Relaxed structures from a DFT study of acetic acid adsorbed on bare α-MoO3(010)

They can include metastable forms and reference structures, such as a clean host or a free molecule. Learned potentials proposed many of the starting structures, and made any amorphous part.

A slab (C2H4Mo18O56), relaxed in r2SCAN+rVV10 with the first 27 atoms held:
80
Lattice="11.0355 0 0 0 11.7096 0 0 0 27" pbc="T T F"
O 2.753 3.767 5
O 6.432 3.767 5
O 10.111 3.767 5
O 2.753 7.671 5
O 6.432 7.671 5
O 10.111 7.671 5
O 2.753 11.574 5
O 6.432 11.574 5
O 10.111 11.574 5
Mo 2.754 3.602 6.657
Mo 6.432 3.602 6.657
Mo 10.111 3.602 6.657
Mo 2.754 7.505 6.657
Mo 6.432 7.505 6.657
Mo 10.111 7.505 6.657
Mo 2.754 11.409 6.657
Mo 6.432 11.409 6.657
Mo 10.111 11.409 6.657
O 2.754 1.868 6.876
O 6.432 1.868 6.876
O 10.111 1.868 6.876
O 2.754 5.771 6.876
O 6.432 5.771 6.876
O 10.111 5.771 6.876
O 2.754 9.674 6.876
O 6.432 9.674 6.876
O 10.111 9.674 6.876
O 0.92 0 7.205
O 4.587 0.001 7.204
O 0.917 3.895 7.204
O 4.589 3.894 7.196
O 8.272 3.901 7.19
O 0.914 7.806 7.191
O 4.593 7.803 7.19
O 8.272 7.802 7.192
O 8.273 11.708 7.179
O 6.435 3.906 9.026
O 10.11 3.905 9.015
O 2.753 7.797 9.016
O 6.433 7.793 9.029
O 10.111 7.798 9.024
O 6.441 11.703 8.985
O 10.104 11.701 8.999
O 2.754 0.003 9.084
O 2.748 3.886 9.076
O 8.274 2.031 9.331
O 0.922 5.925 9.289
O 4.582 5.922 9.318
O 8.274 5.932 9.345
O 0.916 9.828 9.335
O 4.592 9.824 9.321
O 8.27 9.829 9.33
O 0.878 2.032 9.388
O 4.629 2.032 9.385
Mo 8.271 0.294 9.543
Mo 0.915 8.097 9.549
Mo 0.903 0.295 9.58
Mo 4.609 0.294 9.575
Mo 0.907 4.202 9.567
Mo 4.597 4.193 9.591
Mo 8.27 4.196 9.561
Mo 4.592 8.094 9.554
Mo 8.271 8.097 9.562
O 4.777 0.046 11.213
O 0.775 0.064 11.225
O 8.263 0.122 11.201
O 8.278 4.026 11.219
O 0.823 4.13 11.239
O 0.923 7.912 11.207
O 4.582 7.933 11.215
O 8.274 7.942 11.222
O 4.666 4.1 11.251
O 2.763 1.987 11.643
C 2.603 1.918 12.847
H 1.566 3.474 12.878
H 2.869 11.577 13.286
O 1.913 2.837 13.527
C 3.139 0.83 13.718
H 4.228 0.886 13.717
H 2.765 0.909 14.734

A slab (C2H4Mo18O56), relaxed in r2SCAN+rVV10 with the first 27 atoms held:
80
Lattice="11.0355 0 0 0 11.7096 0 0 0 27" pbc="T T F"
O 2.753 3.767 5
O 6.432 3.767 5
O 10.111 3.767 5
O 2.753 7.671 5
O 6.432 7.671 5
O 10.111 7.671 5
O 2.753 11.574 5
O 6.432 11.574 5
O 10.111 11.574 5
Mo 2.754 3.602 6.657
Mo 6.432 3.602 6.657
Mo 10.111 3.602 6.657
Mo 2.754 7.505 6.657
Mo 6.432 7.505 6.657
Mo 10.111 7.505 6.657
Mo 2.754 11.409 6.657
Mo 6.432 11.409 6.657
Mo 10.111 11.409 6.657
O 2.754 1.868 6.876
O 6.432 1.868 6.876
O 10.111 1.868 6.876
O 2.754 5.771 6.876
O 6.432 5.771 6.876
O 10.111 5.771 6.876
O 2.754 9.674 6.876
O 6.432 9.674 6.876
O 10.111 9.674 6.876
O 8.272 0 7.191
O 0.913 3.901 7.179
O 4.599 3.904 7.204
O 8.266 3.903 7.205
O 0.914 7.803 7.191
O 4.597 7.797 7.196
O 8.269 7.798 7.203
O 0.915 11.706 7.193
O 4.593 11.707 7.19
O 2.745 3.897 8.985
O 10.117 3.894 8.998
O 2.751 7.809 9.026
O 10.112 7.808 9.016
O 2.753 11.697 9.029
O 6.433 11.7 9.016
O 10.111 11.701 9.025
O 6.432 3.906 9.083
O 6.438 7.789 9.075
O 0.916 2.023 9.33
O 4.594 2.017 9.321
O 8.27 2.022 9.334
O 0.912 5.934 9.331
O 0.912 9.835 9.345
O 4.604 9.825 9.318
O 8.264 9.828 9.289
O 4.557 5.935 9.385
O 8.308 5.935 9.388
Mo 8.271 0.29 9.549
Mo 0.915 4.197 9.543
Mo 0.915 0.291 9.563
Mo 4.594 0.287 9.554
Mo 4.577 4.197 9.575
Mo 8.283 4.199 9.579
Mo 0.916 8.099 9.561
Mo 4.59 8.096 9.59
Mo 8.279 8.105 9.567
O 0.912 0.135 11.222
O 4.605 0.127 11.215
O 8.263 0.105 11.207
O 4.408 3.95 11.212
O 0.922 4.026 11.201
O 8.411 3.966 11.224
O 0.908 7.929 11.22
O 8.359 8.034 11.239
O 4.521 8.003 11.25
O 6.424 5.885 11.638
C 6.573 5.823 12.844
H 7.579 7.4 12.881
H 6.281 3.769 13.262
O 7.237 6.758 13.529
C 6.045 4.73 13.715
H 4.958 4.809 13.75
H 6.449 4.791 14.721

A slab (C2H4Mo18O56), relaxed in r2SCAN+rVV10 with the first 27 atoms held:
80
Lattice="11.0355 0 0 0 11.7096 0 0 0 27" pbc="T T F"
O 2.753 3.767 5
O 6.432 3.767 5
O 10.111 3.767 5
O 2.753 7.671 5
O 6.432 7.671 5
O 10.111 7.671 5
O 2.753 11.574 5
O 6.432 11.574 5
O 10.111 11.574 5
Mo 2.754 3.602 6.657
Mo 6.432 3.602 6.657
Mo 10.111 3.602 6.657
Mo 2.754 7.505 6.657
Mo 6.432 7.505 6.657
Mo 10.111 7.505 6.657
Mo 2.754 11.409 6.657
Mo 6.432 11.409 6.657
Mo 10.111 11.409 6.657
O 2.754 1.868 6.876
O 6.432 1.868 6.876
O 10.111 1.868 6.876
O 2.754 5.771 6.876
O 6.432 5.771 6.876
O 10.111 5.771 6.876
O 2.754 9.674 6.876
O 6.432 9.674 6.876
O 10.111 9.674 6.876
O 0.919 0.002 7.211
O 0.918 3.894 7.201
O 4.589 3.894 7.194
O 8.273 3.901 7.188
O 0.914 7.803 7.19
O 4.594 7.807 7.19
O 8.271 7.803 7.192
O 4.588 11.708 7.201
O 8.271 11.706 7.182
O 6.44 3.901 9.009
O 10.11 3.903 9.019
O 2.753 7.798 9.018
O 6.433 7.799 9.027
O 10.109 7.797 9.027
O 6.436 11.701 9.009
O 10.106 11.699 8.994
O 2.749 0.005 9.071
O 2.753 3.888 9.087
O 8.274 2.026 9.331
O 0.921 5.931 9.316
O 4.585 5.927 9.293
O 8.272 5.933 9.344
O 0.916 9.824 9.313
O 4.589 9.827 9.341
O 8.272 9.831 9.333
O 0.88 2.021 9.394
O 4.622 2.032 9.381
Mo 8.269 0.291 9.549
Mo 0.901 0.287 9.563
Mo 4.601 0.297 9.582
Mo 0.911 4.202 9.584
Mo 4.606 4.201 9.58
Mo 8.274 4.197 9.557
Mo 0.915 8.094 9.553
Mo 4.592 8.093 9.554
Mo 8.271 8.097 9.563
O 0.781 0.03 11.216
O 4.7 0.08 11.229
O 8.281 0.125 11.208
O 8.267 4.022 11.215
O 0.823 4.105 11.245
O 4.727 4.131 11.238
O 0.922 7.939 11.214
O 4.585 7.912 11.212
O 8.271 7.941 11.223
O 2.77 2.089 11.699
H 1.349 0.736 12.864
C 2.574 2.153 12.897
O 1.74 1.325 13.535
H 2.852 4.146 13.525
H 4.284 3.143 13.66
C 3.205 3.153 13.809
H 2.958 2.96 14.849

A slab (C2H4Mo18O56), relaxed in r2SCAN+rVV10 with the first 27 atoms held:
80
Lattice="11.0355 0 0 0 11.7096 0 0 0 27" pbc="T T F"
O 2.753 3.767 5
O 6.432 3.767 5
O 10.111 3.767 5
O 2.753 7.671 5
O 6.432 7.671 5
O 10.111 7.671 5
O 2.753 11.574 5
O 6.432 11.574 5
O 10.111 11.574 5
Mo 2.754 3.602 6.657
Mo 6.432 3.602 6.657
Mo 10.111 3.602 6.657
Mo 2.754 7.505 6.657
Mo 6.432 7.505 6.657
Mo 10.111 7.505 6.657
Mo 2.754 11.409 6.657
Mo 6.432 11.409 6.657
Mo 10.111 11.409 6.657
O 2.754 1.868 6.876
O 6.432 1.868 6.876
O 10.111 1.868 6.876
O 2.754 5.771 6.876
O 6.432 5.771 6.876
O 10.111 5.771 6.876
O 2.754 9.674 6.876
O 6.432 9.674 6.876
O 10.111 9.674 6.876
O 0.914 3.903 7.191
O 4.593 3.9 7.19
O 8.271 3.899 7.192
O 0.92 7.806 7.206
O 4.587 7.806 7.204
O 8.273 7.804 7.178
O 0.917 11.702 7.203
O 4.589 11.701 7.196
O 8.272 11.707 7.191
O 6.435 0.003 9.027
O 10.11 0.002 9.017
O 2.753 3.894 9.016
O 6.433 3.89 9.029
O 10.111 3.894 9.025
O 6.441 7.8 8.985
O 10.104 7.797 8.995
O 2.754 7.809 9.085
O 2.748 11.691 9.075
O 0.922 2.022 9.29
O 4.582 2.018 9.319
O 8.274 2.029 9.345
O 0.916 5.924 9.332
O 4.592 5.92 9.322
O 8.27 5.926 9.329
O 8.274 9.838 9.331
O 0.877 9.838 9.389
O 4.629 9.838 9.384
Mo 0.915 4.193 9.549
Mo 8.271 8.101 9.542
Mo 0.907 0.299 9.568
Mo 4.596 0.289 9.591
Mo 8.27 0.293 9.562
Mo 4.592 4.19 9.555
Mo 8.271 4.194 9.562
Mo 0.902 8.101 9.578
Mo 4.609 8.1 9.576
O 8.278 0.123 11.22
O 0.829 0.227 11.24
O 0.923 4.01 11.207
O 4.581 4.029 11.215
O 8.274 4.039 11.222
O 0.765 7.865 11.222
O 4.78 7.853 11.213
O 8.264 7.928 11.2
O 4.664 0.195 11.251
O 2.757 9.781 11.635
C 2.571 9.686 12.833
H 1.596 11.281 12.888
H 2.759 7.613 13.207
O 1.908 10.615 13.527
C 3.043 8.551 13.682
H 4.133 8.573 13.72
H 2.637 8.608 14.687
